Relaxed structures from a DFT study of a free-standing 0.76 nm diameter [110] nanowire of Cu (Fm-3m); 10 atoms per repeat

They can include metastable forms, forms that only their symmetry keeps from distorting, and reference structures, such as a clean host or a free molecule. Many lattices were held, and may come from another functional.

A wire (10 Cu atoms), relaxed in PBEsol:
10
Lattice="2.5284 0 0 0 17.6 0 0 -8.8 15.2421" pbc="T F F"
Cu 0 4.747 5.534
Cu 1.264 2.647 5.638
Cu 1.264 6.866 5.646
Cu 1.264 1.219 7.624
Cu 0 3.334 7.619
Cu 1.264 5.466 7.623
Cu 0 7.581 7.618
Cu 0 1.934 9.596
Cu 0 6.153 9.604
Cu 1.264 4.053 9.708

A wire (10 Cu atoms), relaxed in r2SCAN:
10
Lattice="2.5284 0 0 0 17.6 0 0 -8.8 15.2421" pbc="T F F"
Cu 0 4.801 5.516
Cu 1.265 2.698 5.627
Cu 1.264 6.921 5.634
Cu 1.263 1.207 7.614
Cu 0 3.328 7.623
Cu 1.264 5.472 7.619
Cu 0.001 7.593 7.628
Cu 2.528 1.879 9.608
Cu 2.528 6.102 9.615
Cu 1.264 3.999 9.726
